Relaxed structures from a DFT study of a free-standing (001) film of 6 cation layers cut from polar orthorhombic (Pca21) HfO2; polar axis c, 1×2 cell, with 2 × (OH⁻ added on the positive face and H⁺ added on the negative face), doped with 1 Si for Hf per 52 Å² cell

They can include metastable forms, forms that only their symmetry keeps from distorting, and reference structures, such as a clean host or a free molecule. Many lattices were held, and may come from another functional. Learned potentials proposed many of the starting structures, and made any amorphous part.

A film (4 H, 23 Hf, 50 O and 1 Si atoms), relaxed in r2SCAN+rVV10:
78
Lattice="5.0147 0 0 0 10.4495 0 0 0 30.4" pbc="T T F"
H 1.404 1.95 6.986
O 2.023 1.319 7.384
O 2.569 4.178 7.438
H 3.331 4.796 7.389
O 4.529 6.01 8.064
O 0.468 8.633 8.137
O 0.164 3.245 8.285
O 4.242 0.636 8.681
Hf 3.396 2.483 8.683
Hf 1.063 4.933 8.736
Hf 1.055 10.437 8.769
Hf 3.918 7.716 8.88
O 2.24 6.534 9.726
O 2.645 9.184 9.739
O 2.047 1.37 9.982
O 2.562 3.901 9.973
O 0.292 4.663 10.666
O 4.578 7.226 10.66
O 0.353 9.83 10.713
O 4.381 2.139 10.793
Hf 3.581 0.288 11.093
Hf 1.384 8.081 11.136
Hf 3.502 5.392 11.193
Hf 1.19 2.823 11.276
O 2.707 9.224 12.35
O 2.186 1.371 12.443
O 2.217 6.625 12.378
O 2.609 4.019 12.464
O 4.53 0.675 13.084
O 4.512 5.895 13.077
O 0.378 8.484 13.06
O 0.322 3.3 13.176
Hf 3.567 2.44 13.687
Hf 1.247 5.104 13.726
Hf 3.636 7.702 13.676
Hf 1.264 10.284 13.654
O 2.2 1.258 14.934
O 2.644 3.89 14.946
O 2.229 6.516 14.944
O 2.66 9.107 14.927
O 0.317 9.801 15.531
O 4.505 1.982 15.591
O 0.313 4.602 15.586
O 4.575 7.201 15.557
Hf 3.606 0.171 16.188
Hf 1.239 2.806 16.161
Hf 3.595 5.448 16.196
Hf 1.282 8.065 16.227
O 2.201 1.37 17.405
O 2.615 4.002 17.415
O 2.241 6.626 17.49
O 2.669 9.247 17.476
O 4.606 0.734 18.076
O 0.315 3.301 18.081
O 4.589 5.904 18.079
O 0.307 8.575 18.069
Hf 3.526 2.441 18.543
Hf 1.286 5.049 18.721
Hf 3.627 7.699 18.748
Hf 1.338 10.338 18.815
O 2.878 3.925 19.874
O 2.3 1.458 19.953
O 2.292 6.377 20.019
O 2.552 8.963 19.965
O 4.713 7.083 20.582
O 0.261 9.91 20.563
O 0.417 4.324 20.698
Hf 3.647 5.316 21.18
Hf 1.346 8.013 21.209
Hf 1.709 2.861 21.357
Si 0.088 10.426 22.135
O 0.669 1.476 22.288
O 2.906 3.97 22.444
O 2.582 6.821 22.454
O 3.569 0.142 22.633
O 0.937 9.195 22.819
H 2.944 9.899 22.873
H 2.562 6.847 23.414

A film (4 H, 23 Hf, 50 O and 1 Si atoms), relaxed in r2SCAN+rVV10:
78
Lattice="5.0147 0 0 0 10.4495 0 0 0 30.4" pbc="T T F"
H 1.535 1.952 7.011
O 2.171 1.31 7.363
O 2.754 4.156 7.435
H 3.517 4.774 7.384
O 4.728 5.976 7.996
O 0.706 8.573 8.115
O 0.336 3.216 8.238
O 4.407 0.576 8.556
Hf 3.576 2.44 8.651
Hf 1.24 4.891 8.718
Hf 1.215 10.404 8.73
Hf 4.117 7.675 8.814
O 2.451 6.479 9.682
O 2.857 9.134 9.773
O 2.221 1.313 9.963
O 2.723 3.843 9.971
O 4.807 7.145 10.558
O 0.516 9.787 10.649
O 4.555 2.078 10.663
O 0.462 4.602 10.656
Hf 3.736 0.241 11.071
Hf 1.573 8.024 11.081
Hf 1.342 2.756 11.25
Hf 3.681 5.372 11.171
O 2.412 6.602 12.331
O 2.342 1.327 12.451
O 2.78 3.981 12.462
O 2.856 9.206 12.491
O 4.76 0.738 12.873
O 0.519 8.397 12.864
O 4.727 5.939 13.031
O 0.445 3.282 13.16
Hf 3.712 2.366 13.647
Hf 1.258 10.158 13.623
Hf 1.42 5.09 13.651
Hf 3.863 7.748 13.764
O 2.641 6.307 14.791
O 4.619 9.552 14.87
O 2.249 1.056 14.966
O 2.766 3.72 14.968
O 2.128 8.842 15.39
O 4.642 1.805 15.511
O 4.992 7.084 15.548
O 0.448 4.545 15.579
Hf 1.326 2.734 16.101
Hf 3.733 5.373 16.146
Hf 3.595 0.068 16.215
Si 1.202 7.838 16.345
O 2.154 6.756 17.246
O 2.718 4.066 17.43
O 2.289 1.444 17.453
O 0.395 8.662 17.559
O 4.722 0.806 17.915
O 2.866 9.363 17.877
O 0.343 3.383 18.011
O 4.567 6.086 18.101
Hf 3.681 2.457 18.61
Hf 1.295 5.144 18.559
Hf 1.315 10.347 18.703
Hf 3.755 7.827 18.87
O 2.639 3.876 19.845
O 2.271 6.489 19.811
O 2.352 1.289 19.948
O 4.917 9.397 19.914
O 2.423 9.173 20.461
O 4.785 1.747 20.609
O 0.205 4.447 20.629
O 4.548 7.056 20.753
Hf 3.413 5.335 21.114
Hf 3.752 0.142 21.228
Hf 1.476 2.85 21.15
Hf 0.94 8.224 21.448
O 2.501 4.083 22.38
O 2.364 1.239 22.459
O 2.188 6.858 22.464
O 4.902 9.521 22.491
H 1.927 6.316 23.217
H 2.497 1.44 23.389

A film (4 H, 23 Hf, 50 O and 1 Si atoms), relaxed in r2SCAN+rVV10:
78
Lattice="5.0147 0 0 0 10.4495 0 0 0 30.4" pbc="T T F"
H 1.513 1.937 6.987
H 3.473 4.764 7.348
O 2.144 1.296 7.352
O 2.71 4.145 7.403
O 4.674 5.981 7.973
O 0.634 8.587 8.125
O 0.293 3.208 8.204
O 4.365 0.581 8.607
Hf 3.534 2.446 8.642
Hf 1.19 4.894 8.677
Hf 1.184 10.411 8.735
Hf 4.045 7.673 8.799
O 2.384 6.484 9.665
O 2.797 9.143 9.742
O 2.68 3.856 9.941
O 2.177 1.335 9.953
O 0.405 4.612 10.589
O 4.729 7.173 10.555
O 4.513 2.099 10.687
O 0.5 9.82 10.676
Hf 3.709 0.256 11.049
Hf 3.631 5.36 11.144
Hf 1.502 8.034 11.075
Hf 1.303 2.797 11.236
O 2.371 6.616 12.318
O 2.3 1.349 12.427
O 2.835 9.2 12.413
O 2.722 4.005 12.452
O 4.668 0.685 12.933
O 4.706 5.908 12.949
O 0.47 8.435 12.902
O 0.395 3.285 13.121
Hf 1.315 10.231 13.527
Hf 3.757 7.626 13.641
Hf 3.681 2.388 13.668
Hf 1.378 5.063 13.721
O 2.657 6.25 14.784
O 2.26 1.049 14.956
O 2.701 3.692 14.959
O 4.964 9.615 15.124
O 2.286 8.841 15.204
O 4.978 7.125 15.394
O 4.64 1.857 15.495
O 0.447 4.557 15.602
Si 0.832 8.402 15.906
Hf 1.321 2.739 16.177
Hf 3.744 5.43 16.231
Hf 3.599 0.152 16.28
O 2.83 3.996 17.43
O 2.438 6.632 17.431
O 2.363 1.444 17.455
O 0.473 8.71 17.457
O 2.921 9.376 17.841
O 4.803 0.848 17.88
O 0.425 3.403 18.075
O 4.742 6.096 18.102
Hf 1.46 5.195 18.53
Hf 3.754 2.454 18.675
Hf 1.354 10.303 18.727
Hf 3.676 7.7 18.839
O 4.945 9.29 19.84
O 2.423 1.254 19.931
O 2.636 3.878 19.899
O 2.205 6.478 19.958
O 2.436 9.119 20.395
O 4.866 1.612 20.553
O 4.525 6.953 20.731
O 0.131 4.283 20.949
Hf 3.802 0.032 21.187
Hf 1.497 2.777 21.206
Hf 3.403 5.251 21.265
Hf 0.974 8.08 21.365
O 2.418 1.117 22.436
O 4.948 9.393 22.425
O 2.509 3.953 22.476
O 2.209 6.813 22.536
H 2.538 1.276 23.376
H 2.004 6.477 23.413

A film (4 H, 23 Hf, 50 O and 1 Si atoms), relaxed in r2SCAN+rVV10:
78
Lattice="5.0147 0 0 0 10.4495 0 0 0 30.5" pbc="T T F"
H 1.642 1.808 6.983
O 2.28 1.163 7.327
O 2.868 4.013 7.407
H 3.633 4.63 7.366
O 4.813 5.837 8.011
O 0.79 8.425 8.108
O 0.439 3.082 8.181
O 4.52 0.433 8.531
Hf 3.686 2.293 8.619
Hf 1.347 4.751 8.675
Hf 1.335 10.26 8.696
Hf 4.208 7.543 8.829
O 2.534 6.345 9.693
O 2.938 9.001 9.715
O 2.324 1.173 9.93
O 2.825 3.698 9.953
O 4.675 1.946 10.601
O 0.565 4.475 10.59
O 4.868 7.029 10.602
O 0.622 9.642 10.63
Hf 3.864 0.118 11.035
Hf 3.793 5.2 11.134
Hf 1.656 7.908 11.081
Hf 1.426 2.631 11.229
O 2.493 6.437 12.342
O 2.991 9.048 12.341
O 2.477 1.233 12.393
O 2.888 3.85 12.483
O 4.88 0.599 12.882
O 4.826 5.726 12.975
O 0.627 8.314 12.976
O 0.474 3.21 13.055
Hf 1.542 10.122 13.549
Hf 1.549 4.927 13.609
Hf 3.906 7.48 13.643
Hf 3.815 2.222 13.701
O 2.757 0.782 14.824
O 2.645 6.065 14.896
O 2.367 3.363 14.995
O 2.891 8.727 15.038
O 0.474 9.745 15.274
O 0.013 6.873 15.365
O 5.001 1.929 15.454
Si 1.255 2.773 16.095
Hf 1.335 8.097 16.222
Hf 3.882 10.433 16.251
O 0.499 4.24 16.497
Hf 3.855 5.526 16.452
O 1.961 1.839 17.269
O 2.405 6.806 17.425
O 4.933 8.872 17.526
O 2.902 4.202 17.641
O 2.454 9.483 17.622
O 4.474 1.044 17.947
O 4.729 6.333 18.148
Hf 1.351 5.187 18.608
Hf 1.084 0.088 18.707
Hf 3.497 2.615 18.826
Hf 3.542 7.916 18.943
O 0.223 3.611 19.182
O 2.143 1.389 19.849
O 4.701 9.529 19.88
O 1.959 6.615 19.959
O 2.495 4.073 20.09
O 2.198 9.262 20.315
O 4.525 1.737 20.744
O 4.284 7.125 20.726
Hf 1.044 3.084 21.236
Hf 3.468 0.194 21.296
Hf 0.72 8.259 21.357
Hf 3.068 5.435 21.522
O 4.79 4.549 21.659
O 2.048 1.318 22.402
O 4.642 9.501 22.449
O 2.142 4.103 22.609
O 1.945 7.089 22.615
H 2.244 1.657 23.283
H 1.707 6.854 23.517

A film (4 H, 23 Hf, 50 O and 1 Si atoms), relaxed in r2SCAN+rVV10:
78
Lattice="5.0147 0 0 0 10.4495 0 0 0 30.5" pbc="T T F"
H 1.507 1.793 7.015
O 2.136 1.218 7.473
O 2.606 4.202 7.518
H 3.364 4.809 7.472
O 0.183 3.357 8.308
O 4.531 6.176 8.55
O 4.466 0.66 8.744
Hf 3.485 2.449 8.727
O 0.292 8.483 8.742
Hf 1.13 4.974 8.868
Hf 1.178 10.288 8.889
Si 4.028 7.586 9.359
O 2.934 8.95 9.722
O 2.435 6.558 9.823
O 2.203 1.269 10.03
O 2.64 3.852 10.026
O 4.505 2.125 10.847
O 0.45 4.648 10.794
O 4.585 7.253 10.914
O 0.618 9.883 10.895
Hf 3.767 0.245 11.176
Hf 1.489 8.019 11.193
Hf 3.622 5.327 11.272
Hf 1.329 2.754 11.351
O 2.299 6.55 12.438
O 2.849 9.167 12.38
O 2.346 1.323 12.501
O 2.738 3.958 12.535
O 4.667 0.633 13.131
O 0.462 3.24 13.24
O 4.611 5.808 13.154
O 0.537 8.427 13.164
Hf 3.769 7.634 13.699
Hf 1.406 10.235 13.697
Hf 3.705 2.401 13.763
Hf 1.36 5.049 13.797
O 2.34 1.213 14.998
O 2.77 3.84 15.028
O 2.374 6.453 14.979
O 2.822 9.061 14.982
O 4.719 7.122 15.547
O 4.669 1.929 15.61
O 0.467 9.779 15.58
O 0.451 4.565 15.7
Hf 3.739 0.147 16.232
Hf 1.402 7.986 16.205
Hf 1.392 2.759 16.256
Hf 3.702 5.41 16.275
O 2.364 1.36 17.502
O 2.766 3.969 17.527
O 2.348 6.608 17.517
O 2.798 9.21 17.623
O 0.396 8.448 17.94
O 4.735 0.719 18.023
O 0.412 3.27 18.145
O 4.638 5.942 18.18
Hf 3.715 2.388 18.743
Hf 1.346 5.067 18.726
Hf 1.349 10.223 18.721
Hf 3.747 7.711 18.907
O 2.328 1.202 20.013
O 2.687 3.795 19.971
O 2.264 6.373 20.022
O 4.952 9.457 20.052
O 2.463 9.069 20.366
O 0.235 4.385 20.74
O 4.733 1.733 20.753
O 4.58 7 20.769
Hf 3.756 0.069 21.304
Hf 1.484 2.768 21.255
Hf 3.442 5.26 21.266
Hf 0.954 8.178 21.46
O 2.29 1.115 22.532
O 2.513 3.99 22.492
O 2.243 6.893 22.561
O 4.877 9.401 22.574
H 2.356 1.243 23.482
H 2.137 6.653 23.485

A film (4 H, 23 Hf, 50 O and 1 Si atoms), relaxed in r2SCAN+rVV10:
78
Lattice="5.0147 0 0 0 10.4495 0 0 0 30.3" pbc="T T F"
H 1.247 2.092 7.017
O 1.941 1.465 7.295
O 1.908 4.736 7.566
O 4.877 3.353 7.668
H 2.627 5.314 7.862
O 4.463 5.935 7.975
O 0.648 8.539 7.954
O 4.338 0.55 8.321
Si 0.46 4.717 8.316
Hf 3.444 2.326 8.535
Hf 1.142 10.346 8.59
Hf 4.076 7.713 8.806
O 2.794 9.166 9.605
O 2.49 6.582 9.748
O 2.795 3.754 9.841
O 2.172 1.235 9.859
O 0.372 4.538 9.993
O 4.621 1.997 10.451
O 4.817 7.126 10.522
O 0.422 9.708 10.464
Hf 3.639 5.342 10.944
Hf 3.721 0.229 10.963
Hf 1.368 2.815 11.034
Hf 1.575 8.006 10.987
O 2.858 9.2 12.224
O 2.356 1.385 12.287
O 2.72 4.018 12.295
O 2.384 6.575 12.272
O 0.398 3.341 12.842
O 4.713 5.855 12.824
O 4.714 0.669 12.878
O 0.539 8.474 12.927
Hf 3.728 2.432 13.513
Hf 3.815 7.632 13.497
Hf 1.424 10.263 13.506
Hf 1.398 5.077 13.564
O 2.38 1.222 14.79
O 2.79 3.832 14.803
O 2.426 6.447 14.789
O 2.859 9.063 14.795
O 4.726 1.93 15.345
O 4.783 7.1 15.32
O 0.464 4.543 15.444
O 0.5 9.778 15.375
Hf 3.775 0.161 16.011
Hf 1.427 2.761 16.041
Hf 1.45 7.987 16
Hf 3.742 5.403 16.066
O 2.411 1.369 17.292
O 2.798 3.977 17.314
O 2.392 6.616 17.318
O 2.843 9.221 17.422
O 0.437 8.453 17.731
O 4.785 0.737 17.798
O 0.443 3.286 17.922
O 4.683 5.948 17.963
Hf 3.755 2.394 18.534
Hf 1.387 5.075 18.521
Hf 1.389 10.23 18.508
Hf 3.787 7.718 18.695
O 2.369 1.208 19.803
O 2.729 3.801 19.761
O 2.303 6.379 19.819
O 4.995 9.467 19.841
O 2.506 9.076 20.159
O 4.774 1.74 20.539
O 0.277 4.39 20.526
O 4.622 7.006 20.556
Hf 1.527 2.772 21.045
Hf 3.797 0.074 21.094
Hf 3.484 5.267 21.057
Hf 0.997 8.184 21.248
O 2.336 1.125 22.324
O 2.555 3.995 22.282
O 2.285 6.902 22.354
O 4.919 9.406 22.363
H 2.416 1.268 23.271
H 2.189 6.676 23.283
